Relaxed crystal structures

La2Pd6P3 (P-62m), relaxed in r2SCAN:
{"group": "P-62m", "cell": {"a": 7.368, "c": 4.246}, "sites": [["La", "2c", "1/3", "2/3", 0], ["Pd", "3f", 0.2115, 0, 0], ["Pd", "3g", 0.6897, 0, 0.5], ["P", "3g", 0.3594, 0, 0.5]]}

La4Pd3Cu (Pmm2), relaxed in r2SCAN:
{"group": "Pmm2", "cell": {"a": 3.972, "b": 4.632, "c": 11.125}, "sites": [["La", "1a", 0, 0, 0], ["La", "1b", 0, 0.5, 0.2701], ["La", "1c", 0.5, 0, 0.4998], ["La", "1d", 0.5, 0.5, 0.768], ["Pd", "1a", 0, 0, 0.7223], ["Pd", "1b", 0, 0.5, 0.5458], ["Pd", "1c", 0.5, 0, 0.2116], ["Cu", "1d", 0.5, 0.5, 0.0586]]}

La4Pd3Cu (Pmm2), relaxed in LDA:
{"group": "Pmm2", "cell": {"a": 3.894, "b": 4.5, "c": 10.809}, "sites": [["La", "1a", 0, 0, 0], ["La", "1b", 0, 0.5, 0.2722], ["La", "1c", 0.5, 0, 0.5003], ["La", "1d", 0.5, 0.5, 0.7724], ["Pd", "1a", 0, 0, 0.7227], ["Pd", "1b", 0, 0.5, 0.5482], ["Pd", "1c", 0.5, 0, 0.2137], ["Cu", "1d", 0.5, 0.5, 0.0614]]}

CaLaPd4Si4 (P4/mmm), relaxed in r2SCAN:
{"group": "P4/mmm", "cell": {"a": 4.254, "c": 9.871}, "sites": [["Ca", "1a", 0, 0, 0], ["La", "1d", 0.5, 0.5, 0.5], ["Pd", "4i", 0, 0.5, 0.2447], ["Si", "2g", 0, 0, 0.3768], ["Si", "2h", 0.5, 0.5, 0.1214]]}

La2Pd3Au4 (Fmmm), relaxed in r2SCAN:
{"group": "Fmmm", "cell": {"a": 5.487, "b": 9.392, "c": 13.985}, "sites": [["La", "8i", 0, 0, 0.3693], ["Pd", "4a", 0, 0, 0], ["Pd", "8e", 0.25, 0.25, 0], ["Au", "16m", 0, 0.1607, 0.1702]]}

La2Pd3Au4 (Cmcm), relaxed in r2SCAN:
{"group": "Cmcm", "cell": {"a": 9.392, "b": 5.495, "c": 13.889}, "sites": [["La", "8f", 0, 0.2, 0.1196], ["Pd", "4c", 0, 0.6865, 0.25], ["Pd", "8g", 0.2531, 0.4445, 0.25], ["Au", "16h", 0.1614, 0.6948, 0.0785]]}

La2Pd3Ag4 (Cmcm), no spin, relaxed in r2SCAN:
{"group": "Cmcm", "cell": {"a": 9.397, "b": 5.486, "c": 13.942}, "sites": [["La", "8f", 0, 0.181, 0.126], ["Pd", "4c", 0, 0.6698, 0.25], ["Pd", "8g", 0.2522, 0.4239, 0.25], ["Ag", "16h", 0.1634, 0.6752, 0.077]]}

Y2Pd3Au4 (Cmcm), no spin, relaxed in r2SCAN:
{"group": "Cmcm", "cell": {"a": 9.207, "b": 5.319, "c": 13.685}, "sites": [["Y", "8f", 0, 0.2016, 0.1182], ["Pd", "4c", 0, 0.6632, 0.25], ["Pd", "8g", 0.2692, 0.4683, 0.25], ["Au", "16h", 0.1593, 0.6981, 0.0776]]}

La3Pd4Zn4 (Immm), relaxed in PBEsol:
{"group": "Immm", "cell": {"a": 4.166, "b": 7.331, "c": 14.261}, "sites": [["La", "2a", 0, 0, 0], ["La", "4j", 0.5, 0, 0.3706], ["Pd", "4h", 0, 0.1968, 0.5], ["Pd", "4i", 0, 0, 0.2169], ["Zn", "8l", 0, 0.3089, 0.3266]]}
